Relaxed structures from a DFT study of one Rh atom on free-standing monolayer 1H-NbS2 with one S vacancy in the upper face

They can include metastable forms and reference structures, such as a clean host or a free molecule. Learned potentials proposed many of the starting structures, and made any amorphous part.

A slab (Nb16RhS31, net moment 2 μB), relaxed in rev-vdW-DF2:
48
Lattice="13.3287 0 0 -6.6643 11.543 0 0 0 17" pbc="T T F"
S -1.698 2.977 6.842
S -4.946 8.607 6.849
S 3.338 0.005 6.921
S 1.662 2.911 6.914
S 4.876 8.613 6.884
S 3.219 11.481 6.882
S 6.63 0.013 7.032
S 13.304 -0.001 7.016
S 4.975 2.889 6.991
S 8.282 2.897 6.976
S 6.634 5.747 6.979
S -0.013 5.787 6.968
S 3.314 5.754 7.032
S 9.978 5.777 7.009
S -1.67 8.658 6.971
S 1.652 8.661 6.99
Nb 11.501 1.042 8.274
Nb 6.637 9.455 8.28
Nb 1.71 1.004 8.425
Nb 8.35 0.982 8.539
Nb -0.016 3.846 8.489
Nb 9.977 3.792 8.528
Nb 5.011 6.757 8.542
Nb 8.264 6.754 8.531
Nb -3.352 9.624 8.495
Nb 4.937 0.978 8.564
Nb 3.295 3.801 8.566
Nb 6.624 3.834 8.559
Nb -1.653 6.75 8.556
Nb 1.617 6.764 8.566
Nb -0.005 9.574 8.566
Nb 3.279 9.599 8.578
S 11.7 2.782 10.021
S 8.249 8.757 10.023
S 6.638 0.008 10.086
S 1.58 2.81 10.073
S 4.969 2.884 10.134
S 8.318 2.895 10.11
S -0.029 5.72 10.11
S 3.315 5.763 10.089
S 6.653 5.772 10.112
S 9.968 5.766 10.072
S -1.734 8.673 10.112
Rh 5.654 10.979 10.106
S -3.452 11.529 10.069
S 3.306 11.525 10.148
S 1.644 8.655 10.158
S 4.962 8.661 10.151

A slab (Nb16RhS31, net moment 2 μB), relaxed in rev-vdW-DF2:
48
Lattice="13.3287 0 0 -6.6643 11.543 0 0 0 17" pbc="T T F"
S -3.253 11.511 6.848
S 3.246 11.512 6.842
S -1.66 3.002 6.881
S 1.651 3.002 6.882
S 4.985 8.64 6.919
S 8.336 8.642 6.926
S -0.003 0.008 7.007
S 6.659 0.002 7.011
S 5.013 2.912 6.981
S 8.306 2.91 6.978
S -0.002 5.771 6.99
S 3.348 5.785 7.033
S 6.659 5.779 6.994
S 9.975 5.783 7.032
S -1.66 8.648 6.973
S 1.655 8.649 6.97
Nb 11.524 1.047 8.272
Nb 1.8 1.052 8.276
Nb 6.659 9.552 8.433
Nb 4.955 0.996 8.533
Nb 8.379 0.993 8.53
Nb 3.326 3.812 8.542
Nb 9.999 3.808 8.539
Nb -3.337 9.622 8.496
Nb 3.334 9.622 8.491
Nb -0.001 3.892 8.576
Nb 6.665 3.878 8.561
Nb -1.621 6.747 8.567
Nb 1.624 6.749 8.566
Nb 5.028 6.777 8.568
Nb 8.295 6.768 8.566
Nb 0.001 9.588 8.557
S 3.211 0.009 10.023
S 10.116 0.008 10.022
S 6.664 0.015 10.073
Rh -0.007 1.141 10.106
S -1.653 2.903 10.148
S 1.653 2.902 10.15
S 5.001 2.884 10.112
S 8.325 2.879 10.111
S 3.339 5.777 10.09
S 6.66 5.785 10.136
S 9.985 5.777 10.087
S -1.705 8.695 10.113
S 1.705 8.696 10.112
S -5.037 8.756 10.073
S 5.028 8.758 10.077
S 0 5.779 10.158

A slab (Nb16RhS31, net moment 2 μB), relaxed in rev-vdW-DF2:
48
Lattice="13.3287 0 0 -6.6643 11.543 0 0 0 17" pbc="T T F"
Rh -0.005 1.674 6.647
S 1.832 3.042 6.896
S 11.486 3.036 6.9
S -0.001 5.839 7.013
S -3.245 11.529 7.025
S 3.234 11.53 7.03
S 5.059 2.895 7.14
S 8.265 2.897 7.141
S 3.371 5.818 7.143
S 6.663 5.771 7.125
S 9.954 5.815 7.14
S 5.003 8.603 7.147
S 8.327 8.605 7.148
S -1.683 8.674 7.117
S 1.678 8.677 7.119
S 6.663 0.014 7.158
S 6.657 11.374 7.832
Nb 1.903 1.141 8.501
Nb 11.419 1.138 8.509
Nb -0.004 3.929 8.494
Nb 4.977 0.98 8.7
Nb 8.343 0.984 8.703
Nb 3.397 3.87 8.67
Nb 6.66 3.925 8.729
Nb 9.933 3.87 8.672
Nb -1.639 6.714 8.66
Nb 1.64 6.718 8.661
Nb 5.039 6.693 8.742
Nb 8.289 6.692 8.741
Nb -3.334 9.635 8.679
Nb -0.003 9.594 8.681
Nb 3.342 9.635 8.676
Nb 6.67 9.292 8.809
S -1.633 2.9 10.125
S 1.627 2.9 10.121
S -0.001 5.718 10.198
S -3.314 5.768 10.249
S 3.308 5.771 10.247
S -1.68 8.65 10.234
S 1.674 8.656 10.232
S -3.41 11.542 10.216
S -0.004 11.541 10.246
S 3.395 11.54 10.217
S 4.989 2.886 10.268
S 8.335 2.89 10.271
S -4.932 8.632 10.341
S 4.932 8.637 10.34
S 6.664 5.761 10.353

A slab (Nb16RhS31, net moment 2 μB), relaxed in rev-vdW-DF2:
48
Lattice="13.3287 0 0 -6.6643 11.543 0 0 0 17" pbc="T T F"
S 0.927 3.139 6.129
S 11.384 2.838 7.09
S -0.004 5.956 7.172
S 3.179 11.485 7.25
S 3.336 0.048 7.335
S 9.925 5.75 7.322
S 1.654 8.64 7.347
S 6.579 0.013 7.434
S 8.206 2.862 7.378
S 6.621 5.7 7.437
S 5.006 8.543 7.36
S 8.361 8.558 7.361
S -1.708 8.662 7.355
Nb 2.569 2.431 7.508
S 4.92 2.883 7.643
S 3.298 5.546 7.599
S 0.016 0.019 7.879
Nb -0.138 3.877 8.359
Nb 11.392 1.022 8.732
Nb -1.715 6.701 8.847
Nb 8.287 0.949 8.949
Nb 9.931 3.831 8.865
Nb 1.657 6.757 8.914
Nb 6.751 9.425 8.878
Nb -0.028 9.589 8.933
Nb 3.366 9.594 8.884
Nb 8.308 6.634 8.964
Nb 5.035 6.678 9.025
Nb -3.294 9.592 8.994
Rh 1.898 0.478 9.134
Nb 4.969 0.803 9.114
Nb 6.722 3.812 9.069
Nb 3.699 3.966 9.626
S 1.599 2.764 9.739
S -1.555 2.862 10.225
S 0.005 5.569 10.255
S 8.408 2.838 10.546
S -3.289 5.705 10.464
S -1.637 8.526 10.492
S 8.354 8.59 10.53
S 1.676 8.658 10.472
S 5.05 8.702 10.493
S 3.394 11.518 10.452
S 6.683 5.756 10.607
S 0.056 11.453 10.558
S 3.266 5.991 10.738
S -3.238 11.316 10.749
S 5.183 2.688 10.871

A slab (Nb16RhS31, net moment 2 μB), relaxed in rev-vdW-DF2:
48
Lattice="13.3287 0 0 -6.6643 11.543 0 0 0 17" pbc="T T F"
S 6.66 0 6.904
S -1.65 2.862 6.943
S 4.997 2.887 6.878
S 8.317 2.893 6.878
S -0.003 5.74 6.872
S -3.334 5.774 6.903
S 3.323 5.776 6.903
S 6.662 5.771 6.877
S -1.7 8.677 6.873
S 1.692 8.676 6.872
S 5.013 8.685 6.949
S 8.309 8.689 6.946
S 3.361 11.541 6.943
S 3.292 0.004 6.95
S 1.649 2.857 6.952
Rh -6.641 11.539 7.345
Nb 6.649 3.857 8.448
Nb -1.634 6.748 8.431
Nb 1.633 6.752 8.434
Nb 0.004 9.583 8.432
Nb 5.016 1.001 8.465
Nb 8.319 1.006 8.462
Nb 3.379 3.849 8.466
Nb 9.951 3.835 8.461
Nb 0.001 3.872 8.49
Nb 5.021 6.693 8.464
Nb 8.305 6.699 8.463
Nb -3.309 9.605 8.489
Nb 3.312 9.607 8.489
Nb 11.423 1.1 8.647
Nb 1.911 1.105 8.673
Nb 6.663 9.34 8.663
S 13.325 0.002 9.69
S 5.016 2.898 10.043
S 8.303 2.902 10.037
S -3.32 5.781 9.994
S -0.006 5.794 10.025
S 3.311 5.785 10
S 6.663 5.751 10.041
S -1.649 8.647 10.022
S 1.645 8.651 10.025
S -0.001 11.526 9.995
S -1.688 2.993 10.117
S 1.682 3.004 10.128
S -4.914 8.59 10.124
S 4.908 8.586 10.123
S -3.228 11.501 10.128
S 3.229 11.508 10.117

A slab (Nb16RhS31, net moment 2 μB), relaxed in rev-vdW-DF2:
48
Lattice="13.3287 0 0 -6.6643 11.543 0 0 0 17" pbc="T T F"
S -1.687 2.995 6.883
S 1.683 2.998 6.881
S -4.908 8.588 6.87
S 4.902 8.583 6.871
S -3.235 11.506 6.881
S 3.228 11.508 6.883
S 5.014 2.896 6.962
S 8.301 2.901 6.964
S 6.662 5.749 6.958
S -3.318 5.781 7.005
S -0.005 5.794 6.975
S 3.309 5.783 7.002
S -1.649 8.649 6.979
S 1.643 8.651 6.976
S -0.003 11.528 7.008
S 13.324 0.003 7.311
Nb 1.903 1.101 8.346
Nb 6.663 9.333 8.322
Nb 11.422 1.102 8.352
Nb 5.014 1.001 8.54
Nb 8.318 1.007 8.54
Nb 3.377 3.849 8.539
Nb 9.951 3.836 8.539
Nb 0.001 3.873 8.512
Nb 5.02 6.692 8.535
Nb 8.305 6.698 8.535
Nb -3.309 9.606 8.512
Nb 3.312 9.607 8.511
Nb 6.649 3.858 8.553
Nb -1.634 6.748 8.569
Nb 1.633 6.752 8.567
Nb 0.003 9.584 8.571
Rh 6.672 11.518 9.656
S 5.016 8.687 10.047
S 8.305 8.69 10.049
S 3.294 0.002 10.057
S 6.661 0 10.1
S -1.651 2.862 10.057
S 1.648 2.861 10.055
S 4.997 2.888 10.125
S 8.317 2.894 10.123
S -0.004 5.741 10.13
S -3.335 5.775 10.097
S 3.323 5.779 10.098
S 6.662 5.772 10.122
S -1.701 8.677 10.128
S 1.693 8.676 10.129
S 3.361 11.541 10.057

A slab (Nb16RhS31, net moment 2 μB), relaxed in rev-vdW-DF2:
48
Lattice="13.3287 0 0 -6.6643 11.543 0 0 0 17" pbc="T T F"
S -0.973 3.224 6.138
S 1.867 2.708 7.205
S -0.049 5.973 7.257
S 10.148 0.005 7.389
S 5.093 2.835 7.401
S 3.385 5.754 7.362
S 1.714 8.68 7.438
S 6.767 0.001 7.499
Nb 10.799 2.342 7.499
S 6.703 5.744 7.503
S -1.702 8.689 7.492
S 5.019 8.655 7.55
S -3.325 11.463 7.463
S 8.456 2.883 7.626
S 8.235 8.697 7.606
S 9.976 5.668 7.672
Nb 0.11 3.849 8.403
Nb 1.724 0.925 8.949
Nb 3.35 3.8 8.878
Nb 1.697 6.704 8.906
Nb 5.038 0.934 9.003
Nb 4.987 6.639 9.018
Nb -1.676 6.771 9.026
Nb 0.042 9.589 9.03
Nb 8.405 0.818 9.138
Nb 6.625 3.781 9.056
Nb 8.262 6.707 9.146
Nb -3.364 9.588 9.116
Nb 3.316 9.596 9.086
Rh 11.65 0.445 9.201
Nb 6.55 9.516 9.264
Nb 9.639 3.979 9.603
S 11.705 2.779 9.722
S 1.563 2.894 10.313
S -0.001 5.553 10.317
S 3.273 5.667 10.498
S 3.312 0.039 10.586
S 4.921 2.85 10.551
S 6.615 5.702 10.644
S 1.656 8.52 10.572
S -1.618 8.648 10.622
S -6.549 11.5 10.559
S -0.016 11.487 10.611
S 4.929 8.502 10.7
S 8.315 8.619 10.728
S -3.273 5.949 10.821
S 3.307 11.376 10.77
S 8.142 2.718 10.862

A slab (Nb16RhS31, net moment 2 μB), relaxed in rev-vdW-DF2:
48
Lattice="13.3287 0 0 -6.6643 11.543 0 0 0 17" pbc="T T F"
S -1.699 3.056 6.845
S 1.67 3.062 6.835
S -3.17 11.401 6.792
S 3.159 11.412 6.805
S 5.028 2.935 6.958
S 8.282 2.935 6.96
S -0.013 5.763 7.045
S -1.667 8.589 7.012
S 1.651 8.592 7.011
S 5.002 8.635 7.034
S 8.305 8.638 7.035
S -0.006 11.477 6.967
S 3.352 5.799 7.084
S 6.654 5.803 7.064
S 9.954 5.797 7.088
S 6.657 11.541 7.424
Nb 2.035 1.128 8.148
Nb 11.292 1.125 8.175
Nb 5.032 1.002 8.483
Nb 8.282 1.002 8.486
Nb -3.302 9.575 8.547
Nb 3.293 9.579 8.548
Nb -0.012 3.812 8.558
Nb 3.375 3.814 8.56
Nb 6.652 3.848 8.585
Nb 9.93 3.815 8.565
Nb -1.653 6.718 8.634
Nb 1.632 6.717 8.629
Nb 6.655 9.479 8.638
Nb -0.004 9.553 8.572
Nb 5.022 6.742 8.658
Nb 8.29 6.746 8.66
Rh 0.013 0.81 9.63
S 3.308 0.032 9.989
S 10.002 0.027 9.996
S 1.635 2.761 10.077
S 11.672 2.763 10.083
S 4.998 2.853 10.125
S 8.307 2.853 10.129
S -0.008 11.53 10.066
S -0.01 5.678 10.176
S 3.316 5.728 10.157
S 6.653 5.745 10.208
S 9.989 5.728 10.16
S -4.976 8.733 10.194
S -1.685 8.665 10.165
S 1.667 8.661 10.164
S 4.954 8.727 10.194

A slab (Nb16RhS31, net moment 2 μB), relaxed in rev-vdW-DF2:
48
Lattice="13.3287 0 0 -6.6643 11.543 0 0 0 17" pbc="T T F"
S 8.123 2.741 6.405
S -3.317 6.028 6.393
S 6.581 5.758 6.693
S -1.643 8.7 6.73
S -5.023 8.781 6.727
S -0.081 11.467 6.699
S 3.31 0.018 6.765
S 4.955 2.869 6.763
S 3.356 5.758 6.843
S 1.669 2.893 6.892
S 0.059 5.681 6.851
S 1.729 8.653 6.867
S 4.927 8.686 6.86
S 10.061 0.054 7.042
S -1.611 2.901 7.041
Nb 9.697 4.016 7.558
Nb 8.175 0.808 8.229
Nb 6.688 3.794 8.218
Nb 8.295 6.724 8.158
Nb -1.639 6.768 8.223
Nb 5.014 0.957 8.342
Nb -3.319 9.606 8.334
S 13.047 0.273 8.371
Nb 1.95 1.023 8.448
Nb 3.391 3.849 8.409
Nb 1.712 6.711 8.413
Nb 5.05 6.723 8.38
Nb 6.633 9.343 8.411
Nb -0.007 9.581 8.366
Nb 0.12 3.828 8.57
Nb 3.239 9.607 8.556
Nb 11.034 1.641 9.084
S 10.013 5.603 9.53
S 8.741 2.856 9.556
S 6.786 5.682 9.797
S 5.142 2.871 9.892
S -0.064 5.817 9.94
S -4.936 8.557 9.888
S -1.688 8.585 9.883
S -0.024 11.528 9.911
S 3.392 5.755 9.958
S 1.597 8.597 10.011
Rh 5.243 10.881 10.05
S -3.252 11.485 9.995
S 1.812 2.862 10.065
S 5.04 8.529 10.156
S 3.025 11.5 10.325
S -1.248 2.952 10.607

A slab (Nb16RhS31, net moment 2 μB), relaxed in rev-vdW-DF2:
48
Lattice="13.3287 0 0 -6.6643 11.543 0 0 0 17" pbc="T T F"
S 8.142 2.716 6.138
S -3.273 5.949 6.179
S 3.306 11.376 6.231
S 4.928 8.502 6.301
S 8.315 8.619 6.272
S 3.312 0.039 6.415
S 4.922 2.85 6.45
S 6.616 5.702 6.357
S 1.656 8.519 6.429
S -1.619 8.648 6.379
S -6.549 11.5 6.444
S -0.016 11.487 6.39
S 3.273 5.667 6.503
S 1.563 2.895 6.687
S -0.002 5.553 6.684
S 11.704 2.779 7.28
Nb 9.638 3.979 7.396
Nb 6.55 9.515 7.737
Rh 11.649 0.445 7.8
Nb 8.404 0.817 7.863
Nb 6.625 3.782 7.945
Nb 8.262 6.707 7.855
Nb -3.364 9.589 7.885
Nb 3.315 9.595 7.915
Nb 5.038 0.934 7.998
Nb 4.987 6.638 7.982
Nb -1.676 6.771 7.975
Nb 0.041 9.589 7.971
Nb 1.724 0.927 8.052
Nb 3.35 3.8 8.123
Nb 1.697 6.703 8.095
Nb 0.11 3.849 8.597
S 9.975 5.668 9.329
S 8.457 2.883 9.374
S 8.235 8.697 9.394
S 6.767 0.001 9.502
Nb 10.799 2.341 9.503
S 6.703 5.744 9.498
S -1.702 8.69 9.509
S 5.019 8.655 9.451
S -3.325 11.463 9.538
S 10.147 0.004 9.612
S 5.093 2.835 9.6
S 3.385 5.754 9.638
S 1.714 8.68 9.562
S -0.049 5.973 9.743
S 1.867 2.708 9.796
S -0.973 3.225 10.862

A slab (Nb16RhS31, net moment 2 μB), relaxed in rev-vdW-DF2:
48
Lattice="13.3287 0 0 -6.6643 11.543 0 0 0 17" pbc="T T F"
S 8.135 2.68 6.129
S -3.264 5.992 6.271
S 3.243 11.32 6.263
S 6.648 5.758 6.404
S -0.057 11.451 6.447
S 4.911 2.835 6.452
S 3.285 5.707 6.539
S 1.639 8.529 6.518
S 4.974 8.595 6.486
S -1.675 8.653 6.539
S 8.273 8.696 6.516
S -3.395 11.512 6.552
S 1.546 2.865 6.771
S -0.008 5.575 6.755
S 11.719 2.776 7.266
Nb 9.61 3.968 7.369
Rh 11.435 0.491 7.878
Nb 8.357 0.803 7.893
Nb 6.589 3.808 7.933
Nb 5.013 6.628 8.043
Nb 8.296 6.68 7.986
Nb 3.294 9.598 8.02
Nb 5.035 0.948 8.053
Nb 3.39 3.83 8.135
Nb -1.666 6.753 8.102
Nb 6.581 9.424 8.135
Nb -3.365 9.588 8.123
Nb 0.025 9.591 8.075
Nb 1.713 6.707 8.16
Nb 1.925 1.023 8.26
Nb 0.131 3.874 8.646
S 13.314 0.016 9.138
S 8.391 2.882 9.355
S 10.029 5.525 9.412
Nb 10.746 2.451 9.494
S 6.745 0.017 9.574
S 5.112 2.858 9.628
S 6.703 5.696 9.567
S 4.964 8.556 9.648
S 9.996 0.061 9.678
S 3.401 5.744 9.685
S 8.323 8.536 9.652
S -1.655 8.64 9.663
S 1.707 8.664 9.654
S -3.188 11.482 9.747
S 0.004 5.955 9.835
S 1.943 2.834 9.908
S -0.924 3.134 10.871

A slab (Nb16RhS31, net moment 2 μB), relaxed in rev-vdW-DF2:
48
Lattice="13.3287 0 0 -6.6643 11.543 0 0 0 17" pbc="T T F"
Rh 5.216 10.712 6.647
S 9.782 0.083 6.9
S 4.952 8.437 6.894
S -1.699 2.983 7.031
S -4.936 8.59 7.025
S 1.613 8.628 7.015
S 3.382 0.032 7.149
S 6.611 0.018 7.144
S 1.72 2.913 7.148
S 5.004 2.891 7.129
S 8.294 2.94 7.144
S 3.318 5.718 7.146
S 6.692 5.718 7.143
S -0.005 5.755 7.12
S -1.683 8.667 7.119
S 9.99 5.77 7.161
S 0.148 0.094 7.83
Nb 11.394 1.09 8.507
Nb 6.634 9.326 8.499
Nb 3.266 9.585 8.495
Nb 5.018 1.022 8.743
Nb 8.287 1.007 8.675
Nb -0.003 3.835 8.678
Nb 3.392 3.835 8.745
Nb 6.606 3.818 8.732
Nb 9.99 3.829 8.705
Nb 5.017 6.673 8.673
Nb 8.31 6.746 8.702
Nb -1.639 6.752 8.684
Nb 1.67 6.768 8.664
Nb -3.341 9.616 8.681
Nb 0.036 9.606 8.663
Nb 1.957 1.123 8.809
S 4.974 8.691 10.123
S 3.346 11.51 10.126
S -1.626 2.835 10.218
S -3.326 5.779 10.249
S 0.012 5.768 10.235
S 3.327 5.796 10.248
S -5.031 8.729 10.216
S -1.662 8.677 10.236
S 1.72 8.689 10.2
S 8.335 2.883 10.273
S 1.655 2.956 10.34
S 6.664 5.783 10.271
S -3.273 11.501 10.342
S 0.018 11.532 10.25
S 5.013 2.896 10.353

A slab (Nb16RhS31, net moment 2 μB), relaxed in rev-vdW-DF2:
48
Lattice="13.3287 0 0 -6.6643 11.543 0 0 0 17" pbc="T T F"
S 13.324 0.002 6.874
S -1.64 8.642 6.947
S -4.959 8.659 6.948
S -3.313 11.51 6.949
S -1.658 2.925 6.951
S 1.644 2.926 6.951
S 4.986 2.882 6.986
S 8.344 2.878 6.972
S -3.321 5.777 6.954
S -0.004 5.803 6.955
S 3.316 5.781 6.967
S 6.662 5.785 6.986
S 1.636 8.644 6.955
S 4.952 8.656 6.951
S 0.001 11.53 6.955
S 3.301 11.516 6.952
Nb 5.041 0.946 8.533
Nb 1.69 0.976 8.458
Nb 8.283 0.962 8.535
Nb 11.635 0.977 8.463
Nb 6.687 3.835 8.548
Nb -0.009 3.908 8.515
Nb 3.349 3.873 8.535
Nb 9.972 3.89 8.535
Nb -1.656 6.749 8.544
Nb 1.643 6.745 8.545
Nb 4.986 6.706 8.535
Nb 8.366 6.705 8.532
Nb -3.273 9.585 8.512
Nb -0.009 9.602 8.544
Nb 3.275 9.596 8.514
Nb 6.664 9.59 8.458
Rh 13.325 0 10.025
S -1.645 2.867 10.067
S 1.63 2.863 10.066
S 4.98 2.878 10.091
S 8.35 2.875 10.106
S -3.324 5.778 10.12
S -0.006 5.774 10.122
S 3.317 5.781 10.109
S 6.663 5.792 10.091
S -5.008 8.698 10.065
S -1.668 8.659 10.126
S 1.661 8.66 10.121
S 4.999 8.7 10.067
S -3.371 11.531 10.064
S 0 11.534 10.12
S 3.358 11.534 10.068

A slab (Nb16RhS31, net moment 2 μB), relaxed in rev-vdW-DF2:
48
Lattice="13.3287 0 0 -6.6643 11.543 0 0 0 17" pbc="T T F"
S 1.646 3.138 6.795
S -3.126 11.392 6.793
S 5.047 2.912 6.976
S 8.32 2.898 7.044
S 11.627 2.932 6.996
S -0.03 5.804 7.048
S 6.673 5.765 7.046
S -1.65 8.612 7.047
S 4.952 8.607 7.003
S 8.348 8.608 7
S 1.658 8.65 7.044
S 3.263 11.519 6.995
S 3.329 5.817 7.054
S 9.992 5.768 7.108
S 0.037 11.516 7.053
S 6.653 11.538 7.348
Nb 2.048 1.179 8.022
Nb 5.029 1.005 8.54
Nb 11.471 1.051 8.528
Nb 3.393 3.848 8.541
Nb 6.653 9.418 8.543
Nb 8.327 0.992 8.615
Nb 6.648 3.848 8.616
Nb 9.951 3.818 8.641
Nb -0.011 3.862 8.559
Nb 1.637 6.743 8.627
Nb 5.02 6.705 8.621
Nb 8.292 6.71 8.643
Nb -3.316 9.592 8.56
Nb 0.001 9.578 8.626
Nb 3.315 9.601 8.598
Nb -1.65 6.739 8.659
Rh 0.395 0.24 9.634
S 3.226 0.044 9.985
S 1.654 2.77 9.985
S 4.982 2.872 10.148
S 3.312 5.743 10.149
S -0.031 11.541 10.145
S -1.634 2.873 10.158
S 8.303 2.885 10.204
S 0.001 5.718 10.191
S 6.655 5.754 10.207
S 9.987 5.764 10.19
S -4.991 8.693 10.166
S -1.708 8.686 10.191
S 1.674 8.662 10.197
S 4.996 8.674 10.171
S 3.349 11.53 10.166
